Relaxed structures: Pbcn W2C(010) on P4/mmm TaRu(101)

3 cells of W2C(010) on 5 of TaRu(101), with [100] along [10-1]; the film is strained by −2.4% and −3.4% in the plane and +3.0% along its normal. The learned potential PET-MAD placed the film on the substrate, for up to three pairs of terminations. DFT then relaxed up to 6 Å on each side of the interface, with the rest of the substrate held and the rest of the film rigid, and the same atoms of each slab alone.

The interface (24 C, 30 Ru, 30 Ta and 48 W atoms), relaxed in r2SCAN+rVV10:
132
Lattice="0 4.5458 0 -15.2092 0 0 0 0 38.4" pbc="T T F"
Ta -12.167 3.039 6.913
Ta -9.125 3.039 6.913
Ta -6.083 3.039 6.913
Ta -3.041 3.039 6.913
Ta 0.001 3.039 6.913
Ru -13.685 0.77 7.124
Ru -10.644 0.77 7.124
Ru -7.602 0.77 7.124
Ru -4.56 0.77 7.124
Ru -1.518 0.77 7.124
Ta -12.167 0.764 9.164
Ta -9.125 0.764 9.164
Ta -6.084 0.764 9.164
Ta -3.042 0.764 9.164
Ta 0 0.764 9.164
Ru -13.69 3.041 9.178
Ru -10.648 3.041 9.178
Ru -7.606 3.041 9.178
Ru -4.564 3.041 9.178
Ru -1.523 3.041 9.178
Ru -13.688 0.712 11.443
Ru -10.646 0.712 11.443
Ru -7.605 0.712 11.443
Ru -4.563 0.712 11.443
Ru -1.521 0.712 11.443
Ta -12.167 2.985 11.443
Ta -9.126 2.985 11.443
Ta -6.084 2.985 11.443
Ta -3.042 2.985 11.443
Ta 0 2.985 11.443
Ta -12.167 0.25 13.655
Ta -9.107 0.249 13.656
Ta -6.063 0.248 13.662
Ta -0.009 0.238 13.658
Ta -3.035 0.255 13.665
Ru -13.687 2.487 13.811
Ru -10.626 2.478 13.826
Ru -7.6 2.488 13.83
Ru -4.548 2.486 13.846
Ru -1.523 2.481 13.842
Ru -13.706 0.169 15.942
Ru -10.639 0.219 15.952
Ru -7.6 0.173 15.958
Ru -4.531 0.217 16.003
Ru -1.516 0.205 16.004
Ta -15.206 2.44 15.972
Ta -12.154 2.49 15.954
Ta -9.117 2.473 16.014
Ta -6.078 2.452 15.976
Ta -3.026 2.52 16.013
Ru -13.68 2.385 18.004
Ru -7.527 2.335 18.129
Ru -4.569 2.492 18.125
Ru -1.51 2.516 18.105
Ru -10.716 2.623 18.104
Ta -6.082 0.098 18.231
Ta -12.152 0.292 18.229
Ta -9.132 0.202 18.346
Ta -15.136 0.056 18.38
Ta -3.053 0.38 18.442
C -4.542 3.964 19.795
C -14.272 0.245 20.346
C -9.204 0.156 20.438
W -10.818 1.356 20.532
W -5.671 1.367 20.512
W -12.694 3.479 20.459
W -0.759 1.401 20.584
W -2.604 3.42 20.587
W -7.609 3.473 20.556
C -11.767 0.139 21.9
C -1.633 0.126 21.938
C -6.664 0.165 21.897
W -4.968 3.559 21.942
W -13.457 1.301 21.996
W -8.343 1.324 22.015
W -15.142 3.547 21.995
W -10.072 3.543 22.02
W -3.293 1.307 22.059
W -5.849 1.27 23.544
W -0.783 1.244 23.584
W -10.924 1.255 23.572
C -14.294 2.435 23.566
C -9.215 2.428 23.573
C -4.167 2.447 23.57
W -12.595 3.6 23.559
W -7.509 3.613 23.576
W -2.46 3.599 23.584
W -13.447 1.262 25.096
W -8.382 1.269 25.103
W -3.312 1.261 25.104
C -11.759 2.435 25.085
C -6.682 2.425 25.084
C -1.616 2.431 25.089
W -15.127 3.599 25.101
W -10.058 3.596 25.1
W -4.997 3.603 25.11
C -14.292 0.161 26.688
C -9.223 0.161 26.688
C -4.153 0.161 26.688
W -10.919 1.331 26.676
W -5.849 1.331 26.676
W -0.779 1.331 26.676
W -12.594 3.539 26.669
W -7.525 3.539 26.669
W -2.455 3.539 26.669
C -11.757 0.159 28.204
C -6.688 0.159 28.204
C -1.618 0.159 28.204
W -13.468 1.327 28.213
W -8.398 1.327 28.213
W -3.328 1.327 28.213
W -15.115 3.538 28.212
W -10.045 3.538 28.212
W -4.976 3.538 28.212
W -10.898 1.229 29.819
W -5.828 1.229 29.819
W -0.759 1.229 29.819
C -14.291 2.435 29.843
C -9.221 2.435 29.843
C -4.151 2.435 29.843
W -12.611 3.637 29.819
W -7.542 3.637 29.819
W -2.472 3.637 29.819
W -13.314 1.204 31.129
W -8.244 1.204 31.129
W -3.174 1.204 31.129
W -10.194 3.665 31.133
W -5.124 3.665 31.133
W -0.054 3.665 31.133
C -11.759 2.439 31.508
C -6.69 2.439 31.508
C -1.62 2.439 31.508

The strained slab of Pbcn W2C(010) alone (24 C and 48 W atoms), relaxed in r2SCAN+rVV10:
72
Lattice="0 4.5458 0 -15.2092 0 0 0 0 25.6" pbc="T T F"
C -5.117 3.887 7.072
C -14.24 0.623 7.346
C -8.954 0.637 7.376
W -5.339 1.767 7.595
W -3.017 3.88 7.605
W -10.596 1.845 7.683
W -0.62 1.827 7.7
W -12.64 3.961 7.693
W -7.273 4.037 7.678
C -1.64 0.529 8.838
C -11.63 0.645 8.943
W -13.348 1.835 8.933
W -8.163 1.892 8.95
W -15.123 3.955 8.938
W -9.926 3.992 8.934
C -6.511 0.742 9.026
W -3.215 1.813 9.081
W -4.894 4.046 9.278
W -10.816 1.735 10.591
W -0.688 1.709 10.578
C -14.193 2.912 10.552
C -9.102 2.917 10.563
W -12.473 4.089 10.575
W -7.413 4.111 10.637
W -2.328 4.078 10.619
W -5.732 1.753 10.679
C -4.013 2.878 10.72
W -13.35 1.755 12.15
C -11.647 2.911 12.108
C -6.596 2.918 12.145
C -1.483 2.904 12.115
W -9.949 4.079 12.141
W -3.168 1.741 12.199
W -8.295 1.762 12.151
W -14.992 4.056 12.156
W -4.891 4.08 12.218
C -14.179 0.639 13.74
C -9.109 0.639 13.74
C -4.039 0.639 13.74
W -10.805 1.809 13.729
W -5.735 1.809 13.729
W -0.666 1.809 13.729
W -12.481 4.017 13.722
W -7.411 4.017 13.722
W -2.341 4.017 13.722
C -11.644 0.637 15.257
C -6.574 0.637 15.257
C -1.504 0.637 15.257
W -13.354 1.805 15.266
W -8.284 1.805 15.266
W -3.215 1.805 15.266
W -15.002 4.017 15.265
W -9.932 4.017 15.265
W -4.862 4.017 15.265
W -10.784 1.707 16.872
W -5.715 1.707 16.872
W -0.645 1.707 16.872
C -14.177 2.913 16.895
C -9.107 2.913 16.895
C -4.037 2.913 16.895
W -12.498 4.115 16.872
W -7.428 4.115 16.872
W -2.358 4.115 16.872
W -13.2 1.682 18.182
W -8.13 1.682 18.182
W -3.06 1.682 18.182
W -15.149 4.143 18.186
W -10.08 4.143 18.186
W -5.01 4.143 18.186
C -11.646 2.917 18.561
C -6.576 2.917 18.561
C -1.506 2.917 18.561

The interface (24 C, 30 Ru, 30 Ta and 48 W atoms), relaxed in r2SCAN+rVV10:
132
Lattice="0 4.5458 0 -15.2092 0 0 0 0 38.4" pbc="T T F"
Ta -12.167 3.039 6.886
Ta -9.125 3.039 6.886
Ta -6.083 3.039 6.886
Ta -3.041 3.039 6.886
Ta 0.001 3.039 6.886
Ru -13.685 0.77 7.098
Ru -10.644 0.77 7.098
Ru -7.602 0.77 7.098
Ru -4.56 0.77 7.098
Ru -1.518 0.77 7.098
Ta -12.167 0.764 9.137
Ta -9.125 0.764 9.137
Ta -6.084 0.764 9.137
Ta -3.042 0.764 9.137
Ta 0 0.764 9.137
Ru -13.69 3.041 9.151
Ru -10.648 3.041 9.151
Ru -7.606 3.041 9.151
Ru -4.564 3.041 9.151
Ru -1.523 3.041 9.151
Ru -13.688 0.712 11.416
Ru -10.646 0.712 11.416
Ru -7.605 0.712 11.416
Ru -4.563 0.712 11.416
Ru -1.521 0.712 11.416
Ta -12.167 2.985 11.416
Ta -9.126 2.985 11.416
Ta -6.084 2.985 11.416
Ta -3.042 2.985 11.416
Ta 0 2.985 11.416
Ta -9.104 0.238 13.623
Ta -6.07 0.232 13.638
Ta -12.159 0.25 13.619
Ta -3.058 0.258 13.637
Ta -0.005 0.256 13.624
Ru -13.671 2.489 13.79
Ru -10.646 2.474 13.808
Ru -7.59 2.465 13.826
Ru -4.566 2.481 13.831
Ru -1.526 2.486 13.791
Ru -7.578 0.14 15.948
Ru -13.658 0.169 15.904
Ru -10.648 0.182 15.914
Ru -1.536 0.219 15.888
Ta -15.202 2.465 15.938
Ta -9.118 2.467 15.935
Ru -4.553 0.169 15.996
Ta -12.167 2.45 15.989
Ta -6.071 2.4 16.005
Ta -3.034 2.502 15.979
Ru -1.484 2.616 18.037
Ta -15.177 0.187 18.087
Ta -9.126 0.268 18.142
Ru -13.724 2.378 18.134
Ru -4.563 2.437 18.144
Ru -10.581 2.53 18.136
Ru -7.648 2.453 18.144
Ta -6.121 0.023 18.347
Ta -12.179 0.143 18.32
Ta -2.937 0.325 18.337
C -7.622 0.953 19.747
C -2.349 0.243 20.411
C -12.375 0.273 20.416
W -0.697 1.355 20.395
W -10.725 1.399 20.5
W -5.692 1.42 20.548
W -4.089 3.744 20.548
W -14.068 3.763 20.454
W -8.916 3.799 20.533
W -8.138 1.396 21.891
C -14.959 2.544 21.932
W -13.278 1.38 22.022
C -9.843 2.56 21.989
W -1.428 3.726 22.02
W -3.138 1.381 22.08
C -4.819 2.548 22.071
W -11.516 3.736 22.05
W -6.476 3.758 22.141
W -0.575 1.395 23.535
C -12.407 2.557 23.535
W -14.1 3.718 23.528
W -9.019 3.713 23.549
W -10.706 1.396 23.553
W -5.669 1.399 23.602
C -7.363 2.537 23.554
C -2.26 2.557 23.559
W -3.951 3.726 23.594
C -14.935 0.282 25.133
C -9.868 0.287 25.146
W -13.252 1.44 25.111
W -3.114 1.45 25.144
W -11.551 3.673 25.118
W -6.492 3.665 25.138
W -1.411 3.672 25.122
C -4.802 0.284 25.164
W -8.192 1.452 25.151
C -12.405 0.283 26.658
C -7.335 0.283 26.658
C -2.266 0.283 26.658
W -10.712 1.452 26.684
W -5.643 1.452 26.684
W -0.573 1.452 26.684
W -14.1 3.661 26.689
W -9.03 3.661 26.689
W -3.96 3.661 26.689
W -13.247 1.393 28.237
W -8.177 1.393 28.237
W -3.107 1.393 28.237
W -11.566 3.717 28.24
W -6.496 3.717 28.24
W -1.426 3.717 28.24
C -14.942 2.555 28.26
C -9.873 2.555 28.26
C -4.803 2.555 28.26
W -10.714 1.385 29.801
W -5.645 1.385 29.801
W -0.575 1.385 29.801
C -12.407 2.554 29.796
C -7.337 2.554 29.796
C -2.267 2.554 29.796
W -14.096 3.725 29.797
W -9.026 3.725 29.797
W -3.956 3.725 29.797
W -13.266 1.276 31.216
W -8.196 1.276 31.216
W -3.126 1.276 31.216
W -11.548 3.835 31.216
W -6.478 3.835 31.216
W -1.408 3.835 31.216
C -14.943 0.282 31.528
C -9.873 0.282 31.528
C -4.803 0.282 31.528

The strained slab of Pbcn W2C(010) alone (24 C and 48 W atoms), relaxed in r2SCAN+rVV10:
72
Lattice="0 4.5458 0 -15.2092 0 0 0 0 25.6" pbc="T T F"
C -12.564 0.816 7.137
C -7.494 0.816 7.137
C -2.424 0.816 7.137
W -10.875 1.785 7.471
W -5.805 1.785 7.471
W -0.735 1.785 7.471
W -14.254 4.393 7.471
W -9.184 4.393 7.471
W -4.114 4.393 7.471
W -13.42 1.903 8.939
W -8.351 1.903 8.939
W -3.281 1.903 8.939
C -15.099 3.089 8.872
C -10.029 3.089 8.872
C -4.959 3.089 8.872
W -11.708 4.275 8.94
W -6.638 4.275 8.94
W -1.569 4.275 8.939
W -10.88 1.92 10.438
W -5.81 1.92 10.438
W -0.74 1.92 10.438
C -12.564 3.089 10.449
C -7.494 3.089 10.449
C -2.425 3.089 10.449
W -14.248 4.258 10.437
W -9.179 4.258 10.437
W -4.109 4.258 10.437
C -15.099 0.815 12.038
C -10.029 0.815 12.038
C -4.959 0.815 12.038
W -13.417 1.982 12.03
W -8.347 1.982 12.03
W -3.277 1.982 12.03
W -11.712 4.197 12.031
W -6.642 4.197 12.031
W -1.572 4.197 12.031
C -12.563 0.816 13.553
C -7.494 0.816 13.553
C -2.424 0.816 13.553
W -10.871 1.986 13.579
W -5.801 1.986 13.579
W -0.731 1.986 13.579
W -14.258 4.194 13.585
W -9.188 4.194 13.585
W -4.119 4.194 13.585
W -13.405 1.926 15.132
W -8.335 1.926 15.132
W -3.265 1.926 15.132
W -11.724 4.25 15.135
W -6.654 4.25 15.135
W -1.585 4.25 15.135
C -15.1 3.088 15.155
C -10.031 3.088 15.155
C -4.961 3.088 15.155
W -10.873 1.918 16.696
W -5.803 1.918 16.696
W -0.733 1.918 16.696
C -12.565 3.087 16.691
C -7.495 3.087 16.691
C -2.426 3.087 16.691
W -14.254 4.258 16.692
W -9.184 4.258 16.692
W -4.115 4.258 16.692
W -13.424 1.809 18.111
W -8.354 1.809 18.111
W -3.284 1.809 18.111
W -11.706 4.368 18.112
W -6.636 4.368 18.112
W -1.566 4.368 18.112
C -15.101 0.815 18.423
C -10.031 0.815 18.423
C -4.962 0.815 18.423
